Relaxed crystal structures

Y5Ge2Te2 (Cmce), relaxed in r2SCAN+rVV10:
{"group": "Cmce", "cell": {"a": 15.108, "b": 7.857, "c": 7.892}, "sites": [["Y", "4a", 0, 0, 0], ["Y", "16g", 0.1254, 0.1606, 0.3387], ["Ge", "8f", 0, 0.1435, 0.641], ["Te", "8d", 0.2043, 0, 0]]}

MgFeGe (P4/nmm), relaxed in r2SCAN+rVV10:
{"group": "P4/nmm", "origin": 2, "cell": {"a": 3.801, "c": 6.564}, "sites": [["Mg", "2c", 0.25, 0.25, 0.336], ["Fe", "2a", 0.75, 0.25, 0], ["Ge", "2c", 0.25, 0.25, 0.7526]]}

MgFeGe (P4/nmm), relaxed in revTPSS:
{"group": "P4/nmm", "origin": 2, "cell": {"a": 3.779, "c": 6.502}, "sites": [["Mg", "2c", 0.25, 0.25, 0.3347], ["Fe", "2a", 0.75, 0.25, 0], ["Ge", "2c", 0.25, 0.25, 0.7587]]}

Er2FeGe4 (Amm2), relaxed in r2SCAN+rVV10:
{"group": "Amm2", "cell": {"a": 4.031, "b": 4.148, "c": 15.783}, "sites": [["Er", "2a", 0, 0, 0], ["Er", "2b", 0.5, 0, 0.2102], ["Fe", "2a", 0, 0, 0.7955], ["Ge", "2a", 0, 0, 0.3633], ["Ge", "2a", 0, 0, 0.6493], ["Ge", "2b", 0.5, 0, 0.547], ["Ge", "2b", 0.5, 0, 0.866]]}

Er2ZnGe4 (Amm2), relaxed in r2SCAN+rVV10:
{"group": "Amm2", "cell": {"a": 3.95, "b": 4.096, "c": 16.868}, "sites": [["Er", "2a", 0, 0, 0], ["Er", "2b", 0.5, 0, 0.2048], ["Zn", "2a", 0, 0, 0.7758], ["Ge", "2a", 0, 0, 0.3638], ["Ge", "2a", 0, 0, 0.6369], ["Ge", "2b", 0.5, 0, 0.5463], ["Ge", "2b", 0.5, 0, 0.8653]]}

Fe5GeB2 (I4/mcm), relaxed in r2SCAN+rVV10:
{"group": "I4/mcm", "cell": {"a": 5.585, "c": 10.444}, "sites": [["Fe", "4c", 0, 0, 0], ["Fe", "16l", 0.1662, 0.6662, 0.135], ["Ge", "4a", 0, 0, 0.25], ["B", "8h", 0.3816, 0.8816, 0]]}

V5GeB2 (I4/mcm), relaxed in r2SCAN+rVV10:
{"group": "I4/mcm", "cell": {"a": 5.778, "c": 10.787}, "sites": [["V", "4c", 0, 0, 0], ["V", "16l", 0.1683, 0.6683, 0.1349], ["Ge", "4a", 0, 0, 0.25], ["B", "8h", 0.3836, 0.8836, 0]]}

Mn2Pt5Ge (Pbam), relaxed in r2SCAN+rVV10:
{"group": "Pbam", "cell": {"a": 5.503, "b": 10.767, "c": 3.998}, "sites": [["Mn", "4g", 0.1905, 0.1396, 0], ["Pt", "2b", 0, 0, 0.5], ["Pt", "4g", 0.2009, 0.392, 0], ["Pt", "4h", 0.0537, 0.7418, 0.5], ["Ge", "2d", 0, 0.5, 0.5]]}
